Relaxed structures from a DFT study of the reaction Hf-N-H* + Ti(NMe2)4 → Hf-N-Ti(NMe2)3* + HNMe2 (next cycle's ligand exchange; following N-H* + HfCl4 → N-HfCl3* + HCl and then N-HfCl3* + NH3 → N-HfCl2(NH2)* + HCl and then N-HfCl2(NH2)* + NH3 → N-HfCl(NH2)2* + HCl and then N-HfCl(NH2)2* + NH3 → N-Hf(NH2)3* + HCl; the grafted Hf is bonded to one N and two NH2 of the surface) on β-Si3N4(0001) with 6.0 NH2 and 6.0 NH per nm²

They can include metastable forms and reference structures, such as a clean host or a free molecule. Learned potentials proposed many of the starting structures, and made any amorphous part.

A slab (H50HfN72Si45), relaxed in r2SCAN+rVV10 with the first 60 atoms held:
168
Lattice="13.1581 0 0 -6.5791 11.3953 0 0 0 30" pbc="T T F"
H 10.907 0.976 6
H 6.859 1.361 6
H 1.971 1.461 6
H 4.328 4.775 6
H 0.28 5.159 6
H 8.55 5.26 6
H -2.251 8.573 6
H 6.859 8.958 6
H 1.971 9.058 6
H 4.546 1.866 6.36
H -0.657 2.727 6.36
H 9.268 3.005 6.359
H -2.033 5.664 6.36
H 5.922 6.525 6.36
H 2.69 6.803 6.359
H 4.546 9.463 6.36
H -0.657 10.323 6.36
H -3.89 10.602 6.359
N 8.772 0 7.197
Si 10.487 0.212 7.197
Si 7.731 1.378 7.197
Si 1.52 2.207 7.197
N -0.203 2.392 7.197
N 4.609 2.426 7.197
N 8.752 2.779 7.197
N 2.193 3.798 7.197
Si 3.908 4.011 7.197
Si 1.152 5.177 7.197
Si 8.099 6.006 7.197
N -1.97 6.225 7.197
N 6.376 6.19 7.197
N 2.173 6.577 7.197
N -4.386 7.597 7.197
Si -2.672 7.809 7.197
Si 7.731 8.975 7.197
Si 1.52 9.804 7.197
N -0.203 9.989 7.197
N 4.609 10.023 7.197
N -4.406 10.375 7.197
N 4.386 0 8.649
N 10.985 1.02 8.649
N 1.97 1.372 8.649
N 6.782 1.406 8.649
Si 5.059 1.591 8.649
Si -1.152 2.42 8.649
Si 9.251 3.586 8.649
N -2.193 3.798 8.649
N 4.406 4.818 8.649
N 0.203 5.205 8.649
N 8.549 5.171 8.649
Si -1.52 5.39 8.649
Si 5.427 6.218 8.649
Si 2.672 7.384 8.649
N 4.386 7.597 8.649
N -2.173 8.617 8.649
N 1.97 8.969 8.649
N 6.782 9.003 8.649
Si 5.059 9.188 8.649
Si -1.152 10.017 8.649
Si -3.908 11.183 8.649
N 8.771 0.002 10.121
Si 10.489 0.206 10.1
Si 7.736 1.389 10.108
Si 1.511 2.205 10.104
N -0.217 2.387 10.101
N 4.613 2.412 10.1
N 8.766 2.789 10.092
N 2.189 3.797 10.118
Si 3.908 3.997 10.098
Si 1.159 5.187 10.101
Si 8.083 6.006 10.097
N -1.958 6.22 10.101
N 6.358 6.183 10.095
N 2.179 6.59 10.095
N 8.77 7.593 10.113
Si -2.67 7.805 10.095
Si 7.733 8.978 10.092
Si 1.502 9.807 10.092
N -0.223 9.981 10.117
N 4.611 10.014 10.09
N -4.402 10.38 10.096
Si 9.267 3.606 11.542
N 4.385 4.809 11.548
N 8.534 5.169 11.544
N 1.986 8.985 11.536
N 6.769 8.962 11.527
Si 5.062 9.175 11.538
N 10.988 1.007 11.557
N 1.975 1.38 11.56
N 6.798 1.408 11.566
Si 5.074 1.573 11.557
Si -1.153 2.407 11.569
N 0.224 5.23 11.559
Si -1.492 5.403 11.568
Si 5.406 6.197 11.55
Si 2.664 7.402 11.554
N -2.214 8.625 11.552
Si -1.146 10.002 11.622
Si -3.902 11.186 11.554
N -2.188 11.386 11.626
N -2.173 3.811 11.657
N 4.38 7.59 11.655
N 4.566 2.447 12.935
N 8.773 2.743 12.918
N 6.398 6.173 12.943
N 4.571 10.064 12.92
N -4.462 10.334 12.933
Si 10.455 0.23 13.014
Si 7.727 1.397 13.038
Si 1.555 2.223 13.011
N -0.149 2.409 12.966
Si 3.906 4.012 13.014
Si 1.148 5.172 13.024
Si 8.095 5.982 13.004
N -1.99 6.289 12.956
N 2.172 6.55 12.961
Si -2.738 7.811 12.966
Si 7.692 8.956 12.987
Si 1.486 9.836 12.956
N -0.198 9.931 13.035
N 8.751 0.005 13.144
N 2.202 3.813 13.13
N 8.721 7.58 13.115
H 9.516 2.709 13.612
H -0.481 3.124 13.616
H 2.961 6.438 13.599
H 6.054 6.839 13.632
H -2.292 5.659 13.694
H 4.379 9.434 13.688
H -4.628 11.014 13.69
H 4.909 1.991 13.777
H -2.975 9.624 14.206
N 10.869 1.094 14.44
N 1.948 1.299 14.439
N 4.332 4.893 14.441
N 0.173 5.074 14.445
N 8.674 5.192 14.428
H 1.782 7.998 14.387
N -2.413 8.786 14.409
N 6.724 8.924 14.428
N 6.825 1.535 14.486
N 1.779 9.013 14.487
H 11.82 1.361 14.632
H 8.419 4.225 14.568
H 5.307 5.094 14.602
H 6.198 9.764 14.631
H 2.914 1.302 14.747
H 6.616 2.467 14.813
H -0.233 5.953 14.773
H 2.556 9.311 15.059
H 1.345 1.485 15.229
H 0.702 4.673 15.211
H -2.884 8.34 15.192
H 7.244 8.635 15.246
Hf -0.446 9.629 15.189
H 7.062 0.906 15.259
H 10.304 0.956 15.264
H 3.865 4.58 15.281
H 8.581 5.725 15.281
N -0.437 7.708 16.023
H -2.912 10.761 16.028
N -1.907 10.875 16.03
H -1.261 7.237 16.378
N 0.772 10.744 16.509
H 4.887 0.269 16.625
H 1.772 10.656 16.63
H 0.322 7.471 16.653
H 0.409 11.183 17.347

A slab (C8H74HfN76Si45Ti), relaxed in r2SCAN+rVV10 with the first 60 atoms held:
205
Lattice="13.1581 0 0 -6.5791 11.3953 0 0 0 30" pbc="T T F"
H 10.907 0.976 6
H 6.859 1.361 6
H 1.971 1.461 6
H 4.328 4.775 6
H 0.28 5.159 6
H 8.55 5.26 6
H -2.251 8.573 6
H 6.859 8.958 6
H 1.971 9.058 6
H 4.546 1.866 6.36
H -0.657 2.727 6.36
H 9.268 3.005 6.359
H -2.033 5.664 6.36
H 5.922 6.525 6.36
H 2.69 6.803 6.359
H 4.546 9.463 6.36
H -0.657 10.323 6.36
H -3.89 10.602 6.359
N 8.772 0 7.197
Si 10.487 0.212 7.197
Si 7.731 1.378 7.197
Si 1.52 2.207 7.197
N -0.203 2.392 7.197
N 4.609 2.426 7.197
N 8.752 2.779 7.197
N 2.193 3.798 7.197
Si 3.908 4.011 7.197
Si 1.152 5.177 7.197
Si 8.099 6.006 7.197
N -1.97 6.225 7.197
N 6.376 6.19 7.197
N 2.173 6.577 7.197
N -4.386 7.597 7.197
Si -2.672 7.809 7.197
Si 7.731 8.975 7.197
Si 1.52 9.804 7.197
N -0.203 9.989 7.197
N 4.609 10.023 7.197
N -4.406 10.375 7.197
N 4.386 0 8.649
N 10.985 1.02 8.649
N 1.97 1.372 8.649
N 6.782 1.406 8.649
Si 5.059 1.591 8.649
Si -1.152 2.42 8.649
Si 9.251 3.586 8.649
N -2.193 3.798 8.649
N 4.406 4.818 8.649
N 0.203 5.205 8.649
N 8.549 5.171 8.649
Si -1.52 5.39 8.649
Si 5.427 6.218 8.649
Si 2.672 7.384 8.649
N 4.386 7.597 8.649
N -2.173 8.617 8.649
N 1.97 8.969 8.649
N 6.782 9.003 8.649
Si 5.059 9.188 8.649
Si -1.152 10.017 8.649
Si -3.908 11.183 8.649
N 8.772 -0.001 10.122
Si 10.49 0.204 10.104
Si 7.739 1.388 10.105
Si 1.506 2.205 10.105
N -0.22 2.388 10.101
N 4.615 2.414 10.096
N 8.766 2.789 10.093
N 2.188 3.796 10.122
Si 3.908 3.997 10.097
Si 1.158 5.187 10.102
Si 8.084 6.004 10.099
N -1.957 6.221 10.102
N 6.358 6.181 10.095
N 2.181 6.587 10.093
N 8.771 7.594 10.115
Si -2.67 7.805 10.094
Si 7.733 8.98 10.094
Si 1.502 9.807 10.091
N -0.222 9.985 10.115
N 4.613 10.011 10.092
N -4.401 10.383 10.096
Si 5.079 1.578 11.549
Si 9.262 3.603 11.55
N 8.533 5.169 11.549
Si 2.668 7.397 11.549
N -2.209 8.628 11.548
N 1.98 8.978 11.534
N 6.774 8.971 11.531
Si 5.063 9.174 11.544
N 4.39 0 11.628
N 10.983 1.004 11.563
N 1.959 1.382 11.564
N 6.799 1.408 11.559
Si -1.165 2.407 11.565
N 4.396 4.799 11.552
N 0.222 5.229 11.561
Si -1.494 5.404 11.569
Si 5.411 6.195 11.554
Si -1.147 10.009 11.615
Si -3.904 11.197 11.551
N -2.179 3.813 11.655
N 4.383 7.585 11.652
N 4.536 2.448 12.919
N 8.778 2.735 12.926
N 6.403 6.177 12.946
N 4.55 10.051 12.921
N -4.447 10.338 12.929
Si 10.454 0.228 13.03
Si 7.723 1.399 13.04
Si 1.531 2.228 13.016
N -0.166 2.412 12.96
Si 3.891 4.021 13.015
Si 1.139 5.171 13.031
Si 8.1 5.982 13.012
N -1.983 6.295 12.959
N 2.179 6.535 12.95
Si -2.732 7.815 12.964
Si 7.705 8.96 12.987
Si 1.494 9.83 12.957
N -0.198 9.947 13.029
N 2.191 3.81 13.146
N 8.732 7.581 13.116
N 8.743 0 13.159
H 9.514 2.694 13.629
H -0.508 3.107 13.625
H 2.966 6.43 13.594
H 6.061 6.848 13.632
H 4.544 1.87 13.749
H -2.302 5.664 13.692
H 4.328 9.426 13.687
H -4.575 11.01 13.697
H -2.956 9.656 14.149
H 1.731 7.929 14.27
N 4.321 4.9 14.437
N 8.682 5.194 14.433
N -2.402 8.823 14.391
N 1.732 8.935 14.45
N 6.75 8.936 14.417
N 10.877 1.083 14.453
N 1.896 1.321 14.466
N 6.871 1.666 14.502
H 6.453 2.589 14.515
N 0.169 5.087 14.452
H 11.84 1.349 14.581
H 8.432 4.23 14.596
H 5.291 5.114 14.613
H 6.164 9.737 14.601
H 6.18 1.001 14.841
H -0.274 5.944 14.779
H 2.736 1.55 14.979
H 1.122 1.256 15.115
H 0.67 4.668 15.226
H -2.894 8.408 15.179
H 2.392 9.155 15.193
Hf -0.4 9.571 15.157
H 10.439 0.793 15.328
H 3.826 4.648 15.281
H 8.621 5.735 15.284
H 7.228 8.641 15.256
H 4.315 8.126 15.429
H 1.619 11.227 15.716
H -2.755 10.986 15.772
N -1.749 11.035 15.88
N -0.523 7.734 16.117
H 4.721 9.701 16.152
C 4.404 8.679 16.38
N 0.994 10.759 16.376
H 2.414 6.823 16.487
H -1.355 7.28 16.474
H 5.006 0.263 16.659
H 9.73 2.553 16.674
H 0.25 7.427 16.695
H 7.066 0.141 16.783
H 5.224 8.185 16.931
H 11.814 1.521 17.068
H 8.222 1.764 17.111
N 3.168 8.698 17.114
C 9.26 1.888 17.418
C 2.704 7.366 17.406
N 9.956 0.616 17.499
C 11.348 0.864 17.824
H 3.479 6.756 17.899
H 5.336 11.328 17.867
Ti 2.523 10.291 18.045
H 1.839 7.395 18.074
H 9.277 2.426 18.38
H 6.528 0.544 18.615
H -1.09 10.5 18.731
H 11.468 1.372 18.793
H 4.751 8.228 19.019
N 0.961 10.189 19.206
C -0.221 11.014 19.175
N 3.746 9.985 19.547
C 4.714 8.961 19.823
H 0.011 8.444 19.94
H 5.73 9.375 19.953
C 0.82 9.148 20.2
H -0.508 11.319 20.193
H 1.746 8.58 20.294
H 9.565 0.337 20.431
C 3.668 10.909 20.656
H 4.484 8.421 20.759
H 4.653 11.339 20.897
H 0.572 9.562 21.189
H 3.303 10.416 21.572

A slab (C8H74HfN76Si45Ti), relaxed in r2SCAN+rVV10 with the first 60 atoms held:
205
Lattice="13.1581 0 0 -6.5791 11.3953 0 0 0 30" pbc="T T F"
H 10.907 0.976 6
H 6.859 1.361 6
H 1.971 1.461 6
H 4.328 4.775 6
H 0.28 5.159 6
H 8.55 5.26 6
H -2.251 8.573 6
H 6.859 8.958 6
H 1.971 9.058 6
H 4.546 1.866 6.36
H -0.657 2.727 6.36
H 9.268 3.005 6.359
H -2.033 5.664 6.36
H 5.922 6.525 6.36
H 2.69 6.803 6.359
H 4.546 9.463 6.36
H -0.657 10.323 6.36
H -3.89 10.602 6.359
N 8.772 0 7.197
Si 10.487 0.212 7.197
Si 7.731 1.378 7.197
Si 1.52 2.207 7.197
N -0.203 2.392 7.197
N 4.609 2.426 7.197
N 8.752 2.779 7.197
N 2.193 3.798 7.197
Si 3.908 4.011 7.197
Si 1.152 5.177 7.197
Si 8.099 6.006 7.197
N -1.97 6.225 7.197
N 6.376 6.19 7.197
N 2.173 6.577 7.197
N -4.386 7.597 7.197
Si -2.672 7.809 7.197
Si 7.731 8.975 7.197
Si 1.52 9.804 7.197
N -0.203 9.989 7.197
N 4.609 10.023 7.197
N -4.406 10.375 7.197
N 4.386 0 8.649
N 10.985 1.02 8.649
N 1.97 1.372 8.649
N 6.782 1.406 8.649
Si 5.059 1.591 8.649
Si -1.152 2.42 8.649
Si 9.251 3.586 8.649
N -2.193 3.798 8.649
N 4.406 4.818 8.649
N 0.203 5.205 8.649
N 8.549 5.171 8.649
Si -1.52 5.39 8.649
Si 5.427 6.218 8.649
Si 2.672 7.384 8.649
N 4.386 7.597 8.649
N -2.173 8.617 8.649
N 1.97 8.969 8.649
N 6.782 9.003 8.649
Si 5.059 9.188 8.649
Si -1.152 10.017 8.649
Si -3.908 11.183 8.649
N 8.772 -0.001 10.122
Si 10.491 0.204 10.104
Si 7.739 1.388 10.105
Si 1.506 2.206 10.105
N -0.22 2.388 10.101
N 4.615 2.414 10.096
N 8.766 2.789 10.093
N 2.188 3.797 10.122
Si 3.908 3.997 10.097
Si 1.158 5.187 10.102
Si 8.084 6.004 10.099
N -1.957 6.221 10.101
N 6.358 6.181 10.096
N 2.181 6.587 10.093
N 8.771 7.594 10.116
Si -2.67 7.805 10.094
Si 7.733 8.98 10.094
Si 1.502 9.806 10.092
N -0.222 9.985 10.115
N 4.613 10.011 10.092
N -4.401 10.382 10.096
Si 5.079 1.577 11.549
Si 9.262 3.603 11.55
N 8.533 5.169 11.548
Si 2.668 7.397 11.55
N -2.209 8.628 11.548
N 1.981 8.978 11.534
N 6.773 8.97 11.531
Si 5.062 9.174 11.544
N 4.39 0 11.628
N 10.983 1.004 11.563
N 1.96 1.382 11.564
N 6.799 1.408 11.559
Si -1.165 2.407 11.566
N 4.395 4.799 11.552
N 0.221 5.23 11.56
Si -1.495 5.404 11.569
Si 5.411 6.194 11.554
Si -1.147 10.009 11.614
Si -3.904 11.196 11.55
N -2.179 3.813 11.655
N 4.383 7.585 11.654
N 4.536 2.447 12.919
N 8.776 2.736 12.927
N 6.403 6.175 12.948
N 4.55 10.051 12.921
N -4.447 10.338 12.929
Si 10.454 0.229 13.03
Si 7.723 1.399 13.041
Si 1.532 2.227 13.015
N -0.166 2.412 12.96
Si 3.89 4.02 13.014
Si 1.138 5.171 13.03
Si 8.101 5.982 13.011
N -1.983 6.295 12.96
N 2.179 6.535 12.951
Si -2.732 7.815 12.963
Si 7.705 8.96 12.986
Si 1.493 9.831 12.956
N -0.199 9.947 13.028
N 2.19 3.81 13.144
N 8.732 7.581 13.115
N 8.743 0 13.158
H 9.512 2.697 13.631
H -0.506 3.108 13.625
H 2.965 6.43 13.595
H 6.062 6.846 13.633
H -2.306 5.663 13.69
H 4.326 9.426 13.687
H -4.583 11.012 13.695
H 4.556 1.875 13.752
H -2.954 9.659 14.142
H 1.732 7.93 14.269
N 4.317 4.897 14.438
N 8.689 5.197 14.433
N -2.402 8.825 14.389
N 1.732 8.937 14.45
N 6.75 8.936 14.416
N 10.876 1.083 14.454
N 1.896 1.319 14.464
N 6.873 1.664 14.504
H 6.461 2.589 14.526
N 0.17 5.086 14.452
H 11.839 1.347 14.583
H 8.431 4.236 14.602
H 5.286 5.113 14.615
H 6.164 9.737 14.598
H 6.181 1 14.843
H -0.276 5.942 14.777
H 2.751 1.525 14.962
H 1.131 1.277 15.125
H 0.675 4.672 15.226
H -2.898 8.415 15.177
H 2.393 9.157 15.192
Hf -0.401 9.57 15.157
H 10.436 0.793 15.327
H 3.822 4.642 15.281
H 8.627 5.743 15.281
H 7.231 8.646 15.256
H 4.332 8.127 15.426
H 1.615 11.226 15.728
H -2.757 10.981 15.772
N -1.75 11.04 15.874
N -0.533 7.737 16.121
H 4.71 9.714 16.139
C 4.411 8.688 16.374
N 0.99 10.751 16.383
H 2.424 6.821 16.455
H -1.368 7.268 16.451
H 5.003 0.264 16.655
H 9.721 2.539 16.682
H 0.23 7.434 16.715
H 7.062 0.128 16.799
H 5.24 8.215 16.93
H 11.809 1.507 17.079
H 8.214 1.751 17.128
N 3.174 8.691 17.107
C 9.255 1.873 17.428
C 2.717 7.352 17.38
N 9.95 0.601 17.506
C 11.342 0.848 17.833
H 3.498 6.739 17.86
H 5.331 11.313 17.874
Ti 2.521 10.272 18.05
H 1.855 7.366 18.053
H 9.278 2.411 18.391
H 6.508 0.502 18.632
H -1.092 10.445 18.716
H 11.46 1.355 18.804
H 4.755 8.208 19.02
N 0.957 10.15 19.207
C -0.234 10.962 19.176
N 3.745 9.962 19.55
C 4.723 8.945 19.82
H 0.021 8.391 19.924
H 5.738 9.366 19.934
C 0.824 9.099 20.191
H -0.536 11.248 20.196
H 1.755 8.538 20.281
H 9.55 0.303 20.446
C 3.665 10.883 20.662
H 4.508 8.411 20.761
H 4.647 11.325 20.896
H 0.572 9.503 21.184
H 3.315 10.383 21.58

A slab (C8H74HfN76Si45Ti), relaxed in r2SCAN+rVV10 with the first 60 atoms held:
205
Lattice="13.1581 0 0 -6.5791 11.3953 0 0 0 30" pbc="T T F"
H 10.907 0.976 6
H 6.859 1.361 6
H 1.971 1.461 6
H 4.328 4.775 6
H 0.28 5.159 6
H 8.55 5.26 6
H -2.251 8.573 6
H 6.859 8.958 6
H 1.971 9.058 6
H 4.546 1.866 6.36
H -0.657 2.727 6.36
H 9.268 3.005 6.359
H -2.033 5.664 6.36
H 5.922 6.525 6.36
H 2.69 6.803 6.359
H 4.546 9.463 6.36
H -0.657 10.323 6.36
H -3.89 10.602 6.359
N 8.772 0 7.197
Si 10.487 0.212 7.197
Si 7.731 1.378 7.197
Si 1.52 2.207 7.197
N -0.203 2.392 7.197
N 4.609 2.426 7.197
N 8.752 2.779 7.197
N 2.193 3.798 7.197
Si 3.908 4.011 7.197
Si 1.152 5.177 7.197
Si 8.099 6.006 7.197
N -1.97 6.225 7.197
N 6.376 6.19 7.197
N 2.173 6.577 7.197
N -4.386 7.597 7.197
Si -2.672 7.809 7.197
Si 7.731 8.975 7.197
Si 1.52 9.804 7.197
N -0.203 9.989 7.197
N 4.609 10.023 7.197
N -4.406 10.375 7.197
N 4.386 0 8.649
N 10.985 1.02 8.649
N 1.97 1.372 8.649
N 6.782 1.406 8.649
Si 5.059 1.591 8.649
Si -1.152 2.42 8.649
Si 9.251 3.586 8.649
N -2.193 3.798 8.649
N 4.406 4.818 8.649
N 0.203 5.205 8.649
N 8.549 5.171 8.649
Si -1.52 5.39 8.649
Si 5.427 6.218 8.649
Si 2.672 7.384 8.649
N 4.386 7.597 8.649
N -2.173 8.617 8.649
N 1.97 8.969 8.649
N 6.782 9.003 8.649
Si 5.059 9.188 8.649
Si -1.152 10.017 8.649
Si -3.908 11.183 8.649
N 8.771 0.001 10.119
Si 10.489 0.205 10.1
Si 7.736 1.388 10.107
Si 1.51 2.205 10.106
N -0.217 2.387 10.1
N 4.614 2.411 10.103
N 8.765 2.789 10.092
N 2.189 3.797 10.118
Si 3.908 3.997 10.096
Si 1.159 5.186 10.101
Si 8.084 6.006 10.097
N -1.956 6.219 10.102
N 6.359 6.184 10.093
N 2.178 6.59 10.093
N 8.772 7.594 10.113
Si -2.669 7.804 10.094
Si 7.735 8.98 10.093
Si 1.501 9.807 10.091
N -0.224 9.983 10.118
N 4.611 10.014 10.09
N -4.4 10.383 10.098
Si 9.264 3.605 11.544
N 4.386 4.811 11.542
N 8.536 5.171 11.545
Si 5.407 6.198 11.548
N -2.21 8.622 11.55
N 1.985 8.983 11.533
N 6.772 8.968 11.526
Si 5.064 9.175 11.538
N 10.985 1.008 11.556
N 1.974 1.384 11.563
N 6.797 1.404 11.566
Si 5.075 1.577 11.563
Si -1.155 2.406 11.567
N 0.223 5.225 11.56
Si -1.492 5.401 11.569
Si 2.665 7.399 11.551
Si -1.146 10.001 11.623
Si -3.904 11.192 11.557
N -2.188 11.389 11.64
N -2.176 3.809 11.658
N 4.381 7.59 11.652
N 4.583 2.466 12.94
N 8.767 2.742 12.921
N 6.401 6.178 12.938
N 4.567 10.063 12.918
N -4.463 10.335 12.934
Si 10.457 0.231 13.014
Si 7.728 1.392 13.034
Si 1.551 2.22 13.025
N -0.152 2.397 12.961
Si 3.907 4.026 13.013
Si 1.15 5.164 13.024
Si 8.095 5.984 13.005
N -1.99 6.286 12.961
N 2.171 6.545 12.956
Si -2.738 7.809 12.963
Si 7.689 8.957 12.99
Si 1.49 9.835 12.952
N -0.196 9.927 13.037
N 8.753 0.002 13.138
N 2.206 3.806 13.136
N 8.723 7.582 13.115
H 9.509 2.709 13.618
H -0.491 3.09 13.63
H 2.967 6.426 13.588
H 6.06 6.852 13.621
H -2.332 5.65 13.679
H 4.362 9.43 13.681
H -4.545 11.005 13.712
H 4.854 1.987 13.793
H -2.951 9.634 14.15
N 10.859 1.097 14.443
N 4.316 4.949 14.412
N 0.178 5.065 14.446
N 8.678 5.201 14.431
H 1.808 7.981 14.361
N -2.401 8.799 14.391
N 6.7 8.903 14.409
N 1.94 1.317 14.462
N 6.832 1.5 14.496
N 1.779 8.995 14.474
H 11.808 1.363 14.646
H 8.417 4.238 14.584
H 5.287 5.158 14.586
H 6.156 9.73 14.614
H 6.638 2.435 14.829
H -0.255 5.93 14.751
H 2.747 1.587 15.011
H 1.168 1.152 15.094
H 2.531 9.305 15.074
H 0.7 4.676 15.223
H -2.906 8.4 15.18
H 7.194 8.606 15.24
Hf -0.417 9.592 15.187
H 7.173 0.903 15.259
H 10.303 0.928 15.268
H 3.83 4.691 15.259
H 8.587 5.743 15.279
H -2.74 11.07 15.534
H 5.166 0.518 15.859
N -1.855 11.012 16.033
H -1.319 7.094 16.148
N -0.562 7.764 16.154
H 5.212 3.296 16.299
H 2.538 3.464 16.262
H -4.497 8.692 16.536
N 0.783 10.685 16.51
H 1.767 10.571 16.713
H 6.978 10.621 16.693
H 0.082 7.494 16.887
C 5.061 2.828 17.286
C 2.673 3.074 17.286
H 0.338 11.11 17.324
H 5.88 2.12 17.441
N 3.783 2.16 17.384
H -2.984 8.866 17.439
C -4.052 9.094 17.468
H 1.743 2.574 17.565
N -4.279 10.506 17.613
C -5.684 10.822 17.658
H 0.75 0.481 17.904
H 5.164 3.63 18.037
H 2.793 3.945 17.951
Ti 3.746 0.339 18.081
H -4.499 8.513 18.292
H -1.104 9.198 18.309
H 6.938 10.231 18.419
N -1.167 11.194 18.963
C -0.843 9.801 19.179
H 0.238 9.667 19.341
N 2.799 0.906 19.711
H 3.476 2.892 19.787
H 5.617 1.659 19.925
C 5.857 0.605 20.079
H -1.354 9.386 20.065
H -4.488 10.366 20.125
H 6.95 0.53 20.201
C 2.899 2.182 20.379
H 1.906 2.623 20.57
C -4.438 11.354 20.585
H 1.113 0.272 20.83
H 5.398 0.297 21.032
H 3.392 2.091 21.36
H -3.907 11.251 21.545

A slab (C8H74HfN76Si45Ti), relaxed in r2SCAN+rVV10 with the first 60 atoms held:
205
Lattice="13.1581 0 0 -6.5791 11.3953 0 0 0 30" pbc="T T F"
H 10.907 0.976 6
H 6.859 1.361 6
H 1.971 1.461 6
H 4.328 4.775 6
H 0.28 5.159 6
H 8.55 5.26 6
H -2.251 8.573 6
H 6.859 8.958 6
H 1.971 9.058 6
H 4.546 1.866 6.36
H -0.657 2.727 6.36
H 9.268 3.005 6.359
H -2.033 5.664 6.36
H 5.922 6.525 6.36
H 2.69 6.803 6.359
H 4.546 9.463 6.36
H -0.657 10.323 6.36
H -3.89 10.602 6.359
N 8.772 0 7.197
Si 10.487 0.212 7.197
Si 7.731 1.378 7.197
Si 1.52 2.207 7.197
N -0.203 2.392 7.197
N 4.609 2.426 7.197
N 8.752 2.779 7.197
N 2.193 3.798 7.197
Si 3.908 4.011 7.197
Si 1.152 5.177 7.197
Si 8.099 6.006 7.197
N -1.97 6.225 7.197
N 6.376 6.19 7.197
N 2.173 6.577 7.197
N -4.386 7.597 7.197
Si -2.672 7.809 7.197
Si 7.731 8.975 7.197
Si 1.52 9.804 7.197
N -0.203 9.989 7.197
N 4.609 10.023 7.197
N -4.406 10.375 7.197
N 4.386 0 8.649
N 10.985 1.02 8.649
N 1.97 1.372 8.649
N 6.782 1.406 8.649
Si 5.059 1.591 8.649
Si -1.152 2.42 8.649
Si 9.251 3.586 8.649
N -2.193 3.798 8.649
N 4.406 4.818 8.649
N 0.203 5.205 8.649
N 8.549 5.171 8.649
Si -1.52 5.39 8.649
Si 5.427 6.218 8.649
Si 2.672 7.384 8.649
N 4.386 7.597 8.649
N -2.173 8.617 8.649
N 1.97 8.969 8.649
N 6.782 9.003 8.649
Si 5.059 9.188 8.649
Si -1.152 10.017 8.649
Si -3.908 11.183 8.649
N 8.772 0.002 10.121
Si 10.49 0.207 10.101
Si 7.736 1.389 10.108
Si 1.51 2.205 10.105
N -0.217 2.388 10.102
N 4.614 2.412 10.101
N 8.767 2.789 10.092
N 2.189 3.797 10.119
Si 3.908 3.997 10.098
Si 1.159 5.189 10.1
Si 8.083 6.005 10.097
N -1.958 6.219 10.101
N 6.358 6.182 10.095
N 2.181 6.59 10.095
N 8.77 7.592 10.114
Si -2.671 7.804 10.093
Si 7.733 8.978 10.093
Si 1.502 9.808 10.092
N -0.223 9.982 10.117
N 4.611 10.014 10.09
N -4.403 10.381 10.095
Si 9.266 3.605 11.543
N 4.387 4.806 11.549
N 8.533 5.169 11.545
Si 5.405 6.196 11.549
N -2.216 8.626 11.549
N 1.985 8.985 11.536
N 6.768 8.961 11.525
Si 5.061 9.175 11.537
N 10.988 1.008 11.559
N 1.976 1.381 11.56
N 6.799 1.407 11.567
Si 5.076 1.571 11.557
Si -1.152 2.408 11.571
N 0.224 5.234 11.557
Si -1.492 5.405 11.569
Si 2.665 7.402 11.553
Si -1.146 10.001 11.622
Si -3.903 11.187 11.554
N -2.189 11.385 11.629
N -2.173 3.812 11.66
N 4.38 7.589 11.653
N 4.572 2.447 12.934
N 8.771 2.743 12.92
N 6.395 6.173 12.943
N 4.572 10.064 12.919
N -4.47 10.336 12.931
Si 10.456 0.23 13.016
Si 7.728 1.395 13.04
Si 1.557 2.222 13.015
N -0.146 2.412 12.967
Si 3.91 4.011 13.016
Si 1.152 5.169 13.019
Si 8.091 5.982 13.003
N -2.002 6.291 12.956
N 2.178 6.546 12.96
Si -2.745 7.817 12.963
Si 7.687 8.957 12.987
Si 1.486 9.835 12.958
N -0.198 9.928 13.035
N 8.752 0.004 13.145
N 2.205 3.811 13.138
N 8.716 7.581 13.115
H 9.512 2.713 13.617
H -0.476 3.133 13.612
H 2.969 6.435 13.596
H 6.049 6.837 13.632
H -2.341 5.654 13.674
H 4.386 9.435 13.69
H -4.642 11.015 13.689
H 4.868 1.968 13.78
H -2.973 9.649 14.178
N 10.871 1.094 14.442
N 1.952 1.292 14.439
N 4.344 4.887 14.441
N 0.152 5.083 14.418
N 8.673 5.194 14.428
H 1.778 7.995 14.384
N -2.424 8.806 14.396
N 6.72 8.925 14.429
N 6.835 1.519 14.493
N 1.778 9.01 14.486
H 11.825 1.351 14.638
H 8.414 4.229 14.575
H 5.321 5.085 14.596
H 6.202 9.767 14.639
H 2.924 1.264 14.728
H -0.292 5.961 14.677
H 6.571 2.437 14.817
H 2.556 9.303 15.061
H 1.378 1.519 15.24
H 0.656 4.752 15.232
H -2.907 8.381 15.184
H 7.241 8.63 15.245
Hf -0.452 9.622 15.191
H 7.076 0.895 15.267
H 10.308 0.957 15.267
H 3.885 4.571 15.283
H 8.583 5.732 15.279
H -0.236 2.861 16.019
H -2.026 4.546 16.004
N -0.517 7.711 16.012
N -1.904 10.901 16.007
H -1.323 7.101 16.067
H -2.904 10.758 16.056
H 2.329 6.46 16.251
N 0.775 10.697 16.537
H 4.898 0.297 16.598
H 0.187 7.323 16.63
H 1.779 10.631 16.644
H 2.219 4.807 16.88
C -0.273 2.869 17.121
C -2.025 4.484 17.102
C 2.455 5.841 17.154
H -0.959 2.059 17.42
H 10.385 3.724 17.383
H 3.522 5.878 17.425
H 0.414 11.136 17.375
H 0.722 2.623 17.504
H -2.366 5.443 17.502
N -0.713 4.153 17.614
H 1.796 8.36 17.877
N 1.619 6.278 18.247
H -1.248 7.477 18.462
C 1.946 7.621 18.68
Ti 0.243 5.151 18.973
H 2.997 7.687 19.002
H -2.673 7.197 19.485
C -1.578 7.311 19.494
H 1.317 7.914 19.521
H 3.009 2.833 20.027
N 1.164 3.862 20.028
H 3.112 4.608 19.981
N -0.924 6.162 20.085
H -1.349 8.231 20.053
H 0.751 1.793 20.184
H -0.668 2.854 20.219
C 2.556 3.767 20.395
C 0.375 2.763 20.541
H 2.684 3.776 21.488
C -1.282 5.968 21.469
H 0.384 2.734 21.641
H -2.364 5.808 21.588
H -0.761 5.103 21.881
H -1.016 6.845 22.078
